Relaxed structures from a DFT study of an adlayer of atomic Br on Si-terminated C49-TiSi2(021) (axes a < c < b)

They can include metastable forms and reference structures, such as a clean host or a free molecule. Learned potentials proposed many of the starting structures, and made any amorphous part.

A slab (Br7Si60Ti30), relaxed in rev-vdW-DF2 with the first 50 atoms held:
97
Lattice="11.7086 0 0 -1.6479 11.592 0 0 0 25" pbc="T T F"
Si 1.822 2.099 6
Si 10.859 4.418 6
Si 8.188 6.736 6
Si 5.517 9.055 6
Si 2.845 11.373 6
Si 8.806 2.053 6.371
Si 6.135 4.371 6.371
Si 3.464 6.689 6.371
Si 0.793 9.008 6.371
Si 9.83 11.326 6.371
Ti 7.108 0.096 7.026
Ti 4.437 2.414 7.026
Ti 1.766 4.732 7.026
Ti -0.906 7.051 7.026
Ti 8.132 9.369 7.026
Ti 11.299 2.226 7.299
Ti 8.627 4.544 7.299
Ti 5.956 6.863 7.299
Ti 3.285 9.181 7.299
Ti 0.614 11.499 7.299
Si 9.6 0.269 7.954
Si 6.929 2.587 7.954
Si 4.258 4.906 7.954
Si 1.586 7.224 7.954
Si -1.085 9.543 7.954
Si 4.876 0.222 8.325
Si 2.205 2.541 8.325
Si -0.466 4.859 8.325
Si 8.571 7.177 8.325
Si 5.9 9.496 8.325
Si 0.732 0.844 9.162
Si 9.77 3.162 9.162
Si 7.098 5.481 9.162
Si 4.427 7.799 9.162
Si 1.756 10.117 9.162
Si 7.717 0.797 9.533
Si 5.045 3.115 9.533
Si 2.374 5.434 9.533
Si -0.297 7.752 9.533
Si 8.74 10.07 9.533
Ti 3.347 1.158 10.188
Ti 0.676 3.477 10.188
Ti 9.713 5.795 10.188
Ti 7.042 8.114 10.188
Ti 4.371 10.432 10.188
Ti 10.209 0.97 10.46
Ti 7.538 3.289 10.46
Ti 4.866 5.607 10.46
Ti 2.195 7.926 10.46
Ti -0.476 10.244 10.46
Si 5.856 1.349 11.122
Si 3.183 3.669 11.122
Si 0.496 5.981 11.128
Si 9.53 8.283 11.121
Si 6.875 10.607 11.128
Si 1.09 1.262 11.476
Si 10.122 3.585 11.488
Si 7.485 5.926 11.501
Si 4.796 8.207 11.488
Si 2.119 10.53 11.476
Si 8.67 1.899 12.33
Si 6.009 4.225 12.326
Si 3.332 6.533 12.33
Si 0.647 8.838 12.312
Si 9.683 11.158 12.312
Si 3.938 1.839 12.793
Si 1.255 4.158 12.791
Si 10.25 6.46 12.801
Si 7.624 8.739 12.801
Si 4.963 11.101 12.791
Ti 11.2 2.116 13.295
Ti 8.512 4.458 13.302
Ti 5.887 6.736 13.302
Ti 3.19 9.068 13.295
Ti 0.521 11.393 13.294
Ti 6.453 2.038 13.641
Ti 3.78 4.357 13.641
Ti 1.114 6.647 13.633
Ti 10.128 8.972 13.612
Ti 7.448 11.313 13.633
Si 1.955 2.261 14.164
Si 10.965 4.57 14.169
Si 5.652 9.18 14.169
Si 2.987 11.527 14.164
Si 8.43 7.015 14.357
Si 0.858 9.089 14.628
Si 9.901 11.402 14.628
Si 8.856 2.11 14.76
Si 6.174 4.416 14.768
Si 3.514 6.747 14.761
Br 5.573 0.999 16.01
Br 2.877 3.34 16.01
Br 0.147 5.697 16.003
Br 6.643 10.221 16.003
Br 9.434 2.377 16.973
Br 6.505 4.796 17
Br 3.697 7.357 16.973

A slab (Br10Si60Ti30), relaxed in rev-vdW-DF2 with the first 50 atoms held:
100
Lattice="11.7086 0 0 -1.6479 11.592 0 0 0 25" pbc="T T F"
Si 1.822 2.099 6
Si 10.859 4.418 6
Si 8.188 6.736 6
Si 5.517 9.055 6
Si 2.845 11.373 6
Si 8.806 2.053 6.371
Si 6.135 4.371 6.371
Si 3.464 6.689 6.371
Si 0.793 9.008 6.371
Si 9.83 11.326 6.371
Ti 7.108 0.096 7.026
Ti 4.437 2.414 7.026
Ti 1.766 4.732 7.026
Ti -0.906 7.051 7.026
Ti 8.132 9.369 7.026
Ti 11.299 2.226 7.299
Ti 8.627 4.544 7.299
Ti 5.956 6.863 7.299
Ti 3.285 9.181 7.299
Ti 0.614 11.499 7.299
Si 9.6 0.269 7.954
Si 6.929 2.587 7.954
Si 4.258 4.906 7.954
Si 1.586 7.224 7.954
Si -1.085 9.543 7.954
Si 4.876 0.222 8.325
Si 2.205 2.541 8.325
Si -0.466 4.859 8.325
Si 8.571 7.177 8.325
Si 5.9 9.496 8.325
Si 0.732 0.844 9.162
Si 9.77 3.162 9.162
Si 7.098 5.481 9.162
Si 4.427 7.799 9.162
Si 1.756 10.117 9.162
Si 7.717 0.797 9.533
Si 5.045 3.115 9.533
Si 2.374 5.434 9.533
Si -0.297 7.752 9.533
Si 8.74 10.07 9.533
Ti 3.347 1.158 10.188
Ti 0.676 3.477 10.188
Ti 9.713 5.795 10.188
Ti 7.042 8.114 10.188
Ti 4.371 10.432 10.188
Ti 10.209 0.97 10.46
Ti 7.538 3.289 10.46
Ti 4.866 5.607 10.46
Ti 2.195 7.926 10.46
Ti -0.476 10.244 10.46
Si 5.848 1.342 11.122
Si 3.177 3.661 11.122
Si 0.506 5.979 11.122
Si 9.543 8.297 11.122
Si 6.872 10.616 11.122
Si 1.085 1.25 11.485
Si 10.122 3.568 11.485
Si 7.451 5.887 11.485
Si 4.779 8.205 11.485
Si 2.108 10.524 11.485
Si 8.658 1.881 12.328
Si 5.986 4.199 12.328
Si 3.315 6.518 12.328
Si 0.644 8.836 12.328
Si 9.681 11.155 12.328
Si 3.919 1.817 12.794
Si 1.247 4.136 12.794
Si 10.285 6.454 12.794
Si 7.614 8.772 12.794
Si 4.942 11.091 12.794
Ti 11.189 2.099 13.281
Ti 8.517 4.418 13.281
Ti 5.846 6.736 13.282
Ti 3.175 9.054 13.282
Ti 0.504 11.373 13.282
Ti 6.44 2.024 13.634
Ti 3.769 4.343 13.634
Ti 1.097 6.661 13.634
Ti 10.135 8.979 13.635
Ti 7.463 11.298 13.634
Si 1.933 2.227 14.173
Si 10.97 4.545 14.173
Si 8.299 6.864 14.173
Si 5.628 9.183 14.173
Si 2.957 11.501 14.173
Si 8.843 2.094 14.765
Si 6.171 4.412 14.766
Si 3.5 6.731 14.766
Si 0.829 9.049 14.765
Si 9.866 11.367 14.766
Br 5.554 1.003 15.998
Br 2.883 3.321 15.998
Br 0.211 5.639 15.998
Br 9.248 7.958 15.998
Br 6.577 10.277 15.998
Br 0.152 0.176 16.983
Br 9.192 2.497 16.982
Br 6.519 4.813 16.983
Br 3.848 7.133 16.982
Br 1.18 9.455 16.981

A slab (Br10Si60Ti30), relaxed in rev-vdW-DF2 with the first 50 atoms held:
100
Lattice="11.7086 0 0 -1.6479 11.592 0 0 0 25" pbc="T T F"
Si 1.822 2.099 6
Si 10.859 4.418 6
Si 8.188 6.736 6
Si 5.517 9.055 6
Si 2.845 11.373 6
Si 8.806 2.053 6.371
Si 6.135 4.371 6.371
Si 3.464 6.689 6.371
Si 0.793 9.008 6.371
Si 9.83 11.326 6.371
Ti 7.108 0.096 7.026
Ti 4.437 2.414 7.026
Ti 1.766 4.732 7.026
Ti -0.906 7.051 7.026
Ti 8.132 9.369 7.026
Ti 11.299 2.226 7.299
Ti 8.627 4.544 7.299
Ti 5.956 6.863 7.299
Ti 3.285 9.181 7.299
Ti 0.614 11.499 7.299
Si 9.6 0.269 7.954
Si 6.929 2.587 7.954
Si 4.258 4.906 7.954
Si 1.586 7.224 7.954
Si -1.085 9.543 7.954
Si 4.876 0.222 8.325
Si 2.205 2.541 8.325
Si -0.466 4.859 8.325
Si 8.571 7.177 8.325
Si 5.9 9.496 8.325
Si 0.732 0.844 9.162
Si 9.77 3.162 9.162
Si 7.098 5.481 9.162
Si 4.427 7.799 9.162
Si 1.756 10.117 9.162
Si 7.717 0.797 9.533
Si 5.045 3.115 9.533
Si 2.374 5.434 9.533
Si -0.297 7.752 9.533
Si 8.74 10.07 9.533
Ti 3.347 1.158 10.188
Ti 0.676 3.477 10.188
Ti 9.713 5.795 10.188
Ti 7.042 8.114 10.188
Ti 4.371 10.432 10.188
Ti 10.209 0.97 10.46
Ti 7.538 3.289 10.46
Ti 4.866 5.607 10.46
Ti 2.195 7.926 10.46
Ti -0.476 10.244 10.46
Si 5.863 1.333 11.123
Si 3.187 3.671 11.116
Si 0.503 5.995 11.124
Si 6.872 10.601 11.127
Si 9.533 8.309 11.15
Si 1.087 1.245 11.482
Si 10.127 3.584 11.468
Si 7.451 5.894 11.482
Si 4.811 8.257 11.497
Si 2.12 10.524 11.481
Si 8.678 1.887 12.322
Si 6.009 4.209 12.328
Si 3.329 6.556 12.316
Si 0.646 8.86 12.35
Si 9.722 11.209 12.464
Si 3.975 1.832 12.776
Si 1.263 4.187 12.769
Si 10.268 6.466 12.82
Si 7.576 8.748 12.815
Si 4.95 11.06 12.789
Ti 11.218 2.184 13.269
Ti 8.533 4.407 13.26
Ti 5.827 6.76 13.271
Ti 3.194 9.068 13.291
Ti 0.573 11.405 13.292
Ti 6.493 2.029 13.631
Ti 3.812 4.384 13.612
Ti 1.105 6.696 13.637
Ti 7.418 11.289 13.609
Ti 10.128 8.969 13.669
Si 2.02 2.317 14.131
Si 11.002 4.583 14.176
Si 8.257 6.817 14.19
Si 3.012 11.527 14.175
Si 5.704 9.286 14.295
Si 3.504 6.764 14.747
Si 8.954 2.085 14.758
Si 6.231 4.43 14.77
Si 0.798 9.129 14.796
Si 0.461 0.58 15.101
Br 8.84 10.441 15.649
Br 3.013 3.389 15.94
Br 5.665 0.943 16.009
Br 0.293 5.631 15.997
Br 8.945 7.262 16.308
Br 9.168 2.349 17.017
Br 6.407 4.668 17.028
Br 3.872 7.203 16.953
Br 1.008 9.376 17.055
Br 0.883 0.998 17.304

A slab (Br10Si60Ti30), relaxed in rev-vdW-DF2 with the first 50 atoms held:
100
Lattice="11.7086 0 0 -1.6479 11.592 0 0 0 25" pbc="T T F"
Si 1.822 2.099 6
Si 10.859 4.418 6
Si 8.188 6.736 6
Si 5.517 9.055 6
Si 2.845 11.373 6
Si 8.806 2.053 6.371
Si 6.135 4.371 6.371
Si 3.464 6.689 6.371
Si 0.793 9.008 6.371
Si 9.83 11.326 6.371
Ti 7.108 0.096 7.026
Ti 4.437 2.414 7.026
Ti 1.766 4.732 7.026
Ti -0.906 7.051 7.026
Ti 8.132 9.369 7.026
Ti 11.299 2.226 7.299
Ti 8.627 4.544 7.299
Ti 5.956 6.863 7.299
Ti 3.285 9.181 7.299
Ti 0.614 11.499 7.299
Si 9.6 0.269 7.954
Si 6.929 2.587 7.954
Si 4.258 4.906 7.954
Si 1.586 7.224 7.954
Si -1.085 9.543 7.954
Si 4.876 0.222 8.325
Si 2.205 2.541 8.325
Si -0.466 4.859 8.325
Si 8.571 7.177 8.325
Si 5.9 9.496 8.325
Si 0.732 0.844 9.162
Si 9.77 3.162 9.162
Si 7.098 5.481 9.162
Si 4.427 7.799 9.162
Si 1.756 10.117 9.162
Si 7.717 0.797 9.533
Si 5.045 3.115 9.533
Si 2.374 5.434 9.533
Si -0.297 7.752 9.533
Si 8.74 10.07 9.533
Ti 3.347 1.158 10.188
Ti 0.676 3.477 10.188
Ti 9.713 5.795 10.188
Ti 7.042 8.114 10.188
Ti 4.371 10.432 10.188
Ti 10.209 0.97 10.46
Ti 7.538 3.289 10.46
Ti 4.866 5.607 10.46
Ti 2.195 7.926 10.46
Ti -0.476 10.244 10.46
Si 5.869 1.337 11.14
Si 3.196 3.667 11.117
Si 0.502 5.992 11.113
Si 9.52 8.305 11.122
Si 6.876 10.611 11.151
Si 1.093 1.255 11.467
Si 10.12 3.584 11.473
Si 7.486 5.938 11.483
Si 4.796 8.211 11.483
Si 2.13 10.535 11.454
Si 6.026 4.233 12.316
Si 3.339 6.541 12.32
Si 0.636 8.864 12.301
Si 8.723 1.939 12.453
Si 9.736 11.215 12.455
Si 3.975 1.827 12.803
Si 1.294 4.195 12.752
Si 10.256 6.501 12.753
Si 7.572 8.742 12.814
Si 4.96 11.058 12.861
Ti 0.581 11.413 13.247
Ti 11.283 2.207 13.279
Ti 8.535 4.524 13.285
Ti 5.877 6.722 13.277
Ti 3.162 9.06 13.255
Ti 6.462 2.057 13.608
Ti 3.829 4.385 13.617
Ti 1.137 6.706 13.602
Ti 10.1 8.964 13.614
Ti 7.47 11.291 13.642
Si 2.032 2.328 14.149
Si 11.033 4.676 14.121
Si 2.986 11.522 14.218
Si 8.426 6.98 14.294
Si 5.591 9.112 14.276
Si 0.832 9.181 14.606
Si 6.261 4.404 14.755
Si 3.521 6.777 14.76
Si 0.461 0.55 15.065
Si 9.542 2.83 15.065
Br 7.899 1.022 15.626
Br 8.981 10.253 15.627
Br 0.225 5.774 15.944
Br 2.967 3.428 15.96
Br 4.722 0.262 16.461
Br 5.943 9.254 16.516
Br 6.427 4.76 17.005
Br 3.375 7 17.046
Br 0.957 0.802 17.284
Br 9.857 3.261 17.28

A slab (Br12Si60Ti30), relaxed in rev-vdW-DF2 with the first 50 atoms held:
102
Lattice="11.7086 0 0 -1.6479 11.592 0 0 0 25" pbc="T T F"
Si 1.822 2.099 6
Si 10.859 4.418 6
Si 8.188 6.736 6
Si 5.517 9.055 6
Si 2.845 11.373 6
Si 8.806 2.053 6.371
Si 6.135 4.371 6.371
Si 3.464 6.689 6.371
Si 0.793 9.008 6.371
Si 9.83 11.326 6.371
Ti 7.108 0.096 7.026
Ti 4.437 2.414 7.026
Ti 1.766 4.732 7.026
Ti -0.906 7.051 7.026
Ti 8.132 9.369 7.026
Ti 11.299 2.226 7.299
Ti 8.627 4.544 7.299
Ti 5.956 6.863 7.299
Ti 3.285 9.181 7.299
Ti 0.614 11.499 7.299
Si 9.6 0.269 7.954
Si 6.929 2.587 7.954
Si 4.258 4.906 7.954
Si 1.586 7.224 7.954
Si -1.085 9.543 7.954
Si 4.876 0.222 8.325
Si 2.205 2.541 8.325
Si -0.466 4.859 8.325
Si 8.571 7.177 8.325
Si 5.9 9.496 8.325
Si 0.732 0.844 9.162
Si 9.77 3.162 9.162
Si 7.098 5.481 9.162
Si 4.427 7.799 9.162
Si 1.756 10.117 9.162
Si 7.717 0.797 9.533
Si 5.045 3.115 9.533
Si 2.374 5.434 9.533
Si -0.297 7.752 9.533
Si 8.74 10.07 9.533
Ti 3.347 1.158 10.188
Ti 0.676 3.477 10.188
Ti 9.713 5.795 10.188
Ti 7.042 8.114 10.188
Ti 4.371 10.432 10.188
Ti 10.209 0.97 10.46
Ti 7.538 3.289 10.46
Ti 4.866 5.607 10.46
Ti 2.195 7.926 10.46
Ti -0.476 10.244 10.46
Si 5.876 1.324 11.142
Si 3.198 3.66 11.106
Si 0.502 6 11.106
Si 9.521 8.322 11.142
Si 6.872 10.616 11.15
Si 1.087 1.25 11.46
Si 10.123 3.57 11.46
Si 7.457 5.888 11.46
Si 4.781 8.208 11.475
Si 2.108 10.53 11.46
Si 6.02 4.186 12.321
Si 3.324 6.528 12.311
Si 0.626 8.867 12.321
Si 8.714 1.924 12.452
Si 9.716 11.216 12.452
Si 1.309 4.206 12.727
Si 3.975 1.798 12.778
Si 10.258 6.506 12.778
Si 7.548 8.757 12.87
Si 4.937 11.024 12.871
Ti 8.552 4.467 13.246
Ti 5.843 6.69 13.235
Ti 3.13 9.045 13.235
Ti 0.548 11.414 13.246
Ti 11.293 2.219 13.257
Ti 6.44 2.023 13.641
Ti 3.841 4.387 13.594
Ti 1.131 6.738 13.594
Ti 10.133 8.978 13.642
Ti 7.454 11.287 13.652
Si 2.054 2.352 14.111
Si -0.632 4.682 14.11
Si 8.268 6.833 14.2
Si 2.931 11.467 14.2
Si 5.496 9.031 14.302
Si 6.309 4.417 14.754
Si 3.556 6.796 14.755
Si 0.814 9.185 14.754
Si 0.484 0.63 15.083
Si 9.591 2.885 15.081
Br 8.001 1.08 15.629
Br 8.981 10.394 15.629
Br 2.971 3.474 15.917
Br 0.35 5.747 15.917
Br 4.857 0.605 16.327
Br 8.955 7.214 16.325
Br 5.831 9.415 16.509
Br 6.403 4.522 17.033
Br 3.584 6.832 17.04
Br 0.9 9.298 17.033
Br 0.915 1 17.288
Br 9.892 3.365 17.286

A slab (Br13Si60Ti30), relaxed in rev-vdW-DF2 with the first 50 atoms held:
103
Lattice="11.7086 0 0 -1.6479 11.592 0 0 0 25" pbc="T T F"
Si 1.822 2.099 6
Si 10.859 4.418 6
Si 8.188 6.736 6
Si 5.517 9.055 6
Si 2.845 11.373 6
Si 8.806 2.053 6.371
Si 6.135 4.371 6.371
Si 3.464 6.689 6.371
Si 0.793 9.008 6.371
Si 9.83 11.326 6.371
Ti 7.108 0.096 7.026
Ti 4.437 2.414 7.026
Ti 1.766 4.732 7.026
Ti -0.906 7.051 7.026
Ti 8.132 9.369 7.026
Ti 11.299 2.226 7.299
Ti 8.627 4.544 7.299
Ti 5.956 6.863 7.299
Ti 3.285 9.181 7.299
Ti 0.614 11.499 7.299
Si 9.6 0.269 7.954
Si 6.929 2.587 7.954
Si 4.258 4.906 7.954
Si 1.586 7.224 7.954
Si -1.085 9.543 7.954
Si 4.876 0.222 8.325
Si 2.205 2.541 8.325
Si -0.466 4.859 8.325
Si 8.571 7.177 8.325
Si 5.9 9.496 8.325
Si 0.732 0.844 9.162
Si 9.77 3.162 9.162
Si 7.098 5.481 9.162
Si 4.427 7.799 9.162
Si 1.756 10.117 9.162
Si 7.717 0.797 9.533
Si 5.045 3.115 9.533
Si 2.374 5.434 9.533
Si -0.297 7.752 9.533
Si 8.74 10.07 9.533
Ti 3.347 1.158 10.188
Ti 0.676 3.477 10.188
Ti 9.713 5.795 10.188
Ti 7.042 8.114 10.188
Ti 4.371 10.432 10.188
Ti 10.209 0.97 10.46
Ti 7.538 3.289 10.46
Ti 4.866 5.607 10.46
Ti 2.195 7.926 10.46
Ti -0.476 10.244 10.46
Si 5.862 1.329 11.128
Si 3.209 3.65 11.131
Si 0.517 5.992 11.092
Si 9.528 8.328 11.131
Si 6.857 10.628 11.128
Si 10.137 3.585 11.444
Si 1.087 1.242 11.457
Si 7.443 5.888 11.457
Si 4.777 8.21 11.467
Si 2.114 10.522 11.467
Si 3.341 6.509 12.326
Si 0.631 8.861 12.326
Si 8.716 1.948 12.413
Si 6.049 4.246 12.46
Si 9.72 11.223 12.461
Si 1.296 4.183 12.714
Si 10.324 6.508 12.714
Si 3.981 1.765 12.804
Si 7.553 8.826 12.805
Si 4.898 11.04 12.859
Ti 11.264 2.215 13.232
Ti 8.621 4.509 13.232
Ti 3.154 9.031 13.249
Ti 5.855 6.775 13.254
Ti 0.542 11.387 13.255
Ti 6.485 1.988 13.594
Ti 1.156 6.729 13.581
Ti 7.422 11.337 13.594
Ti 3.77 4.344 13.663
Ti 10.136 8.979 13.663
Si 2.001 2.292 14.064
Si -0.616 4.686 14.112
Si 8.353 6.941 14.065
Si 5.569 9.125 14.293
Si 2.909 11.435 14.294
Si 3.615 6.768 14.762
Si 0.849 9.167 14.762
Si 9.515 2.869 15.04
Si 0.457 0.615 15.071
Si 6.909 5.176 15.071
Br 7.902 1.01 15.593
Br 5.5 3.307 15.594
Br 8.867 10.547 15.594
Br 0.346 5.795 15.899
Br 2.483 3.416 15.992
Br 9.399 7.574 15.993
Br 4.699 0.189 16.533
Br 5.894 9.314 16.532
Br 3.577 6.715 17.054
Br 0.797 9.125 17.054
Br 0.867 0.844 17.315
Br 9.86 3.278 17.252
Br 7.072 5.62 17.314

A slab (Br13Si60Ti30), relaxed in rev-vdW-DF2 with the first 50 atoms held:
103
Lattice="11.7086 0 0 -1.6479 11.592 0 0 0 25" pbc="T T F"
Si 1.822 2.099 6
Si 10.859 4.418 6
Si 8.188 6.736 6
Si 5.517 9.055 6
Si 2.845 11.373 6
Si 8.806 2.053 6.371
Si 6.135 4.371 6.371
Si 3.464 6.689 6.371
Si 0.793 9.008 6.371
Si 9.83 11.326 6.371
Ti 7.108 0.096 7.026
Ti 4.437 2.414 7.026
Ti 1.766 4.732 7.026
Ti -0.906 7.051 7.026
Ti 8.132 9.369 7.026
Ti 11.299 2.226 7.299
Ti 8.627 4.544 7.299
Ti 5.956 6.863 7.299
Ti 3.285 9.181 7.299
Ti 0.614 11.499 7.299
Si 9.6 0.269 7.954
Si 6.929 2.587 7.954
Si 4.258 4.906 7.954
Si 1.586 7.224 7.954
Si -1.085 9.543 7.954
Si 4.876 0.222 8.325
Si 2.205 2.541 8.325
Si -0.466 4.859 8.325
Si 8.571 7.177 8.325
Si 5.9 9.496 8.325
Si 0.732 0.844 9.162
Si 9.77 3.162 9.162
Si 7.098 5.481 9.162
Si 4.427 7.799 9.162
Si 1.756 10.117 9.162
Si 7.717 0.797 9.533
Si 5.045 3.115 9.533
Si 2.374 5.434 9.533
Si -0.297 7.752 9.533
Si 8.74 10.07 9.533
Ti 3.347 1.158 10.188
Ti 0.676 3.477 10.188
Ti 9.713 5.795 10.188
Ti 7.042 8.114 10.188
Ti 4.371 10.432 10.188
Ti 10.209 0.97 10.46
Ti 7.538 3.289 10.46
Ti 4.866 5.607 10.46
Ti 2.195 7.926 10.46
Ti -0.476 10.244 10.46
Si 5.851 1.342 11.14
Si 3.204 3.65 11.132
Si 0.534 5.993 11.107
Si 9.538 8.318 11.101
Si 6.853 10.632 11.125
Si 1.086 1.268 11.437
Si 10.128 3.578 11.454
Si 7.445 5.887 11.456
Si 4.794 8.169 11.451
Si 2.077 10.525 11.457
Si 9.698 11.196 12.311
Si 8.709 1.949 12.429
Si 6.041 4.245 12.449
Si 3.39 6.516 12.446
Si 0.651 8.9 12.448
Si 10.341 6.526 12.712
Si 1.3 4.144 12.754
Si 7.584 8.827 12.775
Si 4.908 11.093 12.845
Si 3.943 1.764 12.851
Ti 3.232 9.086 13.145
Ti 11.254 2.151 13.238
Ti 0.475 11.458 13.249
Ti 8.61 4.538 13.256
Ti 5.928 6.774 13.286
Ti 6.47 2.012 13.623
Ti 3.772 4.266 13.646
Ti 1.138 6.696 13.627
Ti 10.076 9.06 13.587
Ti 7.488 11.307 13.584
Si -0.645 4.651 14.078
Si 8.413 7.001 14.097
Si 1.941 2.252 14.168
Si 5.639 9.169 14.209
Si 2.856 11.425 14.276
Si 9.817 11.554 14.78
Si 9.509 2.917 15.053
Si 7.026 5.179 15.145
Si 4.323 6.287 15.181
Si 0.162 9.946 15.172
Br 2.567 8.101 15.375
Br 7.981 1.035 15.598
Br 5.398 3.318 15.619
Br 0.226 5.795 15.911
Br 9.271 8.082 15.93
Br 2.215 2.991 16.289
Br 6.045 9.419 16.436
Br 4.801 0.1 16.52
Br 11.209 0.135 17.062
Br 9.968 3.302 17.252
Br 7.448 5.59 17.337
Br 0.4 9.532 17.397
Br 4.06 6.058 17.454

A slab (Br13Si60Ti30), relaxed in rev-vdW-DF2 with the first 50 atoms held:
103
Lattice="11.7086 0 0 -1.6479 11.592 0 0 0 25" pbc="T T F"
Si 1.822 2.099 6
Si 10.859 4.418 6
Si 8.188 6.736 6
Si 5.517 9.055 6
Si 2.845 11.373 6
Si 8.806 2.053 6.371
Si 6.135 4.371 6.371
Si 3.464 6.689 6.371
Si 0.793 9.008 6.371
Si 9.83 11.326 6.371
Ti 7.108 0.096 7.026
Ti 4.437 2.414 7.026
Ti 1.766 4.732 7.026
Ti -0.906 7.051 7.026
Ti 8.132 9.369 7.026
Ti 11.299 2.226 7.299
Ti 8.627 4.544 7.299
Ti 5.956 6.863 7.299
Ti 3.285 9.181 7.299
Ti 0.614 11.499 7.299
Si 9.6 0.269 7.954
Si 6.929 2.587 7.954
Si 4.258 4.906 7.954
Si 1.586 7.224 7.954
Si -1.085 9.543 7.954
Si 4.876 0.222 8.325
Si 2.205 2.541 8.325
Si -0.466 4.859 8.325
Si 8.571 7.177 8.325
Si 5.9 9.496 8.325
Si 0.732 0.844 9.162
Si 9.77 3.162 9.162
Si 7.098 5.481 9.162
Si 4.427 7.799 9.162
Si 1.756 10.117 9.162
Si 7.717 0.797 9.533
Si 5.045 3.115 9.533
Si 2.374 5.434 9.533
Si -0.297 7.752 9.533
Si 8.74 10.07 9.533
Ti 3.347 1.158 10.188
Ti 0.676 3.477 10.188
Ti 9.713 5.795 10.188
Ti 7.042 8.114 10.188
Ti 4.371 10.432 10.188
Ti 10.209 0.97 10.46
Ti 7.538 3.289 10.46
Ti 4.866 5.607 10.46
Ti 2.195 7.926 10.46
Ti -0.476 10.244 10.46
Si 5.854 1.324 11.136
Si 3.208 3.667 11.137
Si 0.526 6.006 11.118
Si 9.523 8.306 11.099
Si 6.859 10.616 11.127
Si 10.154 3.564 11.428
Si 7.465 5.897 11.424
Si 1.102 1.269 11.458
Si 4.74 8.185 11.469
Si 2.118 10.549 11.463
Si 8.737 1.932 12.415
Si 6.061 4.238 12.427
Si 0.663 8.906 12.364
Si 9.738 11.244 12.411
Si 3.349 6.537 12.476
Si 1.307 4.213 12.743
Si 10.31 6.524 12.741
Si 3.985 1.796 12.819
Si 7.569 8.798 12.796
Si 4.944 11.042 12.845
Ti 8.652 4.516 13.158
Ti 5.939 6.773 13.223
Ti 11.271 2.221 13.256
Ti 3.149 9.114 13.266
Ti 0.563 11.445 13.272
Ti 10.097 9.004 13.493
Ti 6.51 1.987 13.578
Ti 7.486 11.289 13.586
Ti 3.81 4.298 13.678
Ti 1.061 6.816 13.67
Si 2.001 2.33 14.118
Si -0.649 4.678 14.105
Si 8.421 6.97 14.217
Si 5.6 9.114 14.279
Si 3.002 11.552 14.299
Si 6.922 4.96 14.769
Si 0.464 9.477 14.855
Si 9.457 2.863 14.992
Si 0.404 0.593 15.075
Si 4.653 6.28 15.268
Br 2.744 7.848 15.524
Br 8.934 10.223 15.541
Br 7.98 0.934 15.57
Br 5.605 3.203 15.694
Br 2.478 3.556 16.01
Br 0.031 5.87 15.958
Br 8.487 7.01 16.523
Br 5.719 9.426 16.547
Br 4.567 0.199 16.578
Br 9.49 3.441 17.215
Br 0.282 9.316 17.162
Br 0.564 1.03 17.31
Br 4.85 5.998 17.531

A slab (Br14Si60Ti30), relaxed in rev-vdW-DF2 with the first 50 atoms held:
104
Lattice="11.7086 0 0 -1.6479 11.592 0 0 0 25" pbc="T T F"
Si 1.822 2.099 6
Si 10.859 4.418 6
Si 8.188 6.736 6
Si 5.517 9.055 6
Si 2.845 11.373 6
Si 8.806 2.053 6.371
Si 6.135 4.371 6.371
Si 3.464 6.689 6.371
Si 0.793 9.008 6.371
Si 9.83 11.326 6.371
Ti 7.108 0.096 7.026
Ti 4.437 2.414 7.026
Ti 1.766 4.732 7.026
Ti -0.906 7.051 7.026
Ti 8.132 9.369 7.026
Ti 11.299 2.226 7.299
Ti 8.627 4.544 7.299
Ti 5.956 6.863 7.299
Ti 3.285 9.181 7.299
Ti 0.614 11.499 7.299
Si 9.6 0.269 7.954
Si 6.929 2.587 7.954
Si 4.258 4.906 7.954
Si 1.586 7.224 7.954
Si -1.085 9.543 7.954
Si 4.876 0.222 8.325
Si 2.205 2.541 8.325
Si -0.466 4.859 8.325
Si 8.571 7.177 8.325
Si 5.9 9.496 8.325
Si 0.732 0.844 9.162
Si 9.77 3.162 9.162
Si 7.098 5.481 9.162
Si 4.427 7.799 9.162
Si 1.756 10.117 9.162
Si 7.717 0.797 9.533
Si 5.045 3.115 9.533
Si 2.374 5.434 9.533
Si -0.297 7.752 9.533
Si 8.74 10.07 9.533
Ti 3.347 1.158 10.188
Ti 0.676 3.477 10.188
Ti 9.713 5.795 10.188
Ti 7.042 8.114 10.188
Ti 4.371 10.432 10.188
Ti 10.209 0.97 10.46
Ti 7.538 3.289 10.46
Ti 4.866 5.607 10.46
Ti 2.195 7.926 10.46
Ti -0.476 10.244 10.46
Si 5.857 1.33 11.119
Si 3.205 3.655 11.117
Si 0.526 6.004 11.092
Si 9.534 8.324 11.123
Si 6.86 10.624 11.119
Si 10.137 3.587 11.442
Si 7.449 5.886 11.446
Si 1.09 1.244 11.452
Si 4.785 8.176 11.458
Si 2.082 10.533 11.455
Si 8.723 1.959 12.405
Si 6.055 4.256 12.446
Si 0.644 8.915 12.448
Si 3.378 6.525 12.457
Si 9.732 11.229 12.456
Si 1.289 4.191 12.695
Si 10.331 6.501 12.695
Si 3.989 1.777 12.79
Si 7.566 8.841 12.794
Si 4.926 11.066 12.819
Ti 11.273 2.203 13.233
Ti 8.605 4.52 13.244
Ti 3.214 9.108 13.161
Ti 5.932 6.771 13.28
Ti 0.533 11.448 13.292
Ti 6.493 1.999 13.57
Ti 3.787 4.27 13.632
Ti 1.117 6.707 13.613
Ti 10.072 8.983 13.642
Ti 7.435 11.348 13.573
Si 2.012 2.329 14.043
Si 8.391 6.96 14.046
Si -0.648 4.649 14.083
Si 5.619 9.149 14.274
Si 2.941 11.503 14.271
Si 9.477 2.807 14.996
Si 0.438 0.732 15.143
Si 7.041 5.151 15.164
Si 4.511 6.22 15.178
Si 0.293 9.829 15.186
Br 2.348 8.265 15.378
Br 7.86 0.953 15.557
Br 5.552 3.263 15.617
Br 8.852 10.594 15.606
Br 0.282 5.736 15.913
Br 2.527 3.436 15.961
Br 9.378 7.62 15.977
Br 4.663 0.122 16.557
Br 5.848 9.29 16.551
Br 9.8 3.185 17.217
Br 0.77 1.114 17.374
Br 7.352 5.525 17.404
Br 4.007 6.194 17.394
Br 0.103 9.468 17.455
